KBa2O6Br (R-3)

This crystal was derived from KBa2O6I (R-3; itself a constructed crystal) by replacing I by Br.

How was it computed?
We optimised the atoms and lattice with plane-wave HSE06 in VASP, keeping the symmetry. We then ran revTPSS (VASP) and the hybrid r2SCAN50 (VASP) on the result. For comparison we relaxed it with r2SCAN (VASP).

Computing times, on virtual CPUs of a shared Intel Xeon server
Method | k-points | One run
HSE06 (VASP) | 2×2×2 | 5 min on 1 CPU
r2SCAN (VASP) | 5×5×5 | 4.3 min on 1 CPU
revTPSS (VASP) | 5×5×5 | 6.1 min on 1 CPU
r2SCAN50 (VASP) | 3×3×3 | 2.3 min on 12 CPUs
HSE06+BSE (VASP) | 5×5×5 | 18 min on 16 CPUs
One run is the wall time to compute the 10-atom cell from scratch, at fixed geometry with those k-points, plus any analysis of its bands, orbitals and charges, which differs between methods. Semilocal runs correct the energies, forces and stresses of HSE06 (VASP) for a coarse k-mesh, and a single run's time leaves them out. The time of a method with +BSE in its name includes its semilocal bands and screening, but not the run whose gap it borrows.

The formation energy's elemental references include the Br2 molecule. Optical values are for the mean permittivity over polarisations, from direct transitions, broadened by 0.1 eV or more, and lack excitons, local fields and phonons. They have a k-mesh of their own (8×8×8), which can leave them a few per cent off. For r2SCAN50 they come from the transitions of r2SCAN, all moved by the difference between the direct gaps, which can jump by a few tenths of an eV where that gap changes its k-point or its bands. For HSE06 they come from its own bands, often on a coarser mesh. The onset of absorption is not the band gap. In tests on known crystals, it was typically 23% too low in PBEsol and 8% too low in r2SCAN, but 9% too high with the hybrid HSE06. In tests on transparent crystals, the index at 589 nm was typically 11% too high in PBEsol and 6% too high in r2SCAN, and 3 or 4% off with the hybrid HSE06. In tests on known crystals, the index and extinction at 193 nm were typically 0.1 off, and at times 0.6. A method whose gap is too narrow can find absorption in a crystal that is really transparent at that wavelength. r2SCAN50 is a global hybrid on r2SCAN. r2SCAN50 typically makes a semiconductor's gap 2.2 eV too wide. The HSE06 k-mesh is coarse, which can put its gap about 0.1 eV off.

What does the calculation predict?
Property | HSE06 | r2SCAN | revTPSS | r2SCAN50
Band gap (eV) | 3.72 | 2.17 | 2.17 | 7.26
Formation energy (eV/atom) | −1.375 | −1.559 | n/a | n/a
Volume per atom (Å³) | 15.10 | 15.11 | n/a | n/a
Onset of strong absorption (10 per μm), in eV | 5.33 | 3.79 | 3.84 | 8.46
Reflectance at 589 nm (%) | 9.0 | 11.2 | 12.0 | 6.7
Refractive index at 589 nm | 1.86 | 2.01 | 2.06 | 1.70
Extinction coefficient at 193 nm | 0.04 | 0.43 | 0.44 | 0.00
Harmonic-mean electron mass (m_e) | n/a | 0.664 | 0.637 | n/a

In HSE06 the valence edge is mainly O p; the conduction edge is mainly O p. Excitons were added by the Bethe-Salpeter equation (HSE06+BSE, in VASP), on r2SCAN bands moved rigidly to the gap of HSE06. In tests, such excitons' binding energies lay 10 to 90% above those of published calculations. The ions are held still. In a polar crystal their screening weakens the real binding, at times severalfold if it is well under 1 eV. In HSE06+BSE, the lowest direct exciton's binding energy is 1.66 eV. The binding energy counts from the smallest direct gap, and that exciton is dark or weak.

What is known of its stability?
At 0 K, PBEsol in the program VASP finds no imaginary vibration at the zone centre. The machine-learned potential MACE-MPA-0 relaxes the crystal into a higher symmetry, or very nearly so.

Where are the atoms?
Trigonal, R-3 (No. 148, hexagonal axes), with a = 6.017 Å, c = 14.454 Å
O 18f (0.2328, 0.3915, 0.0957)
K 3a (0, 0, 0)
Br 3b (0, 0, 1/2)
Ba 6c (0, 0, 0.2512)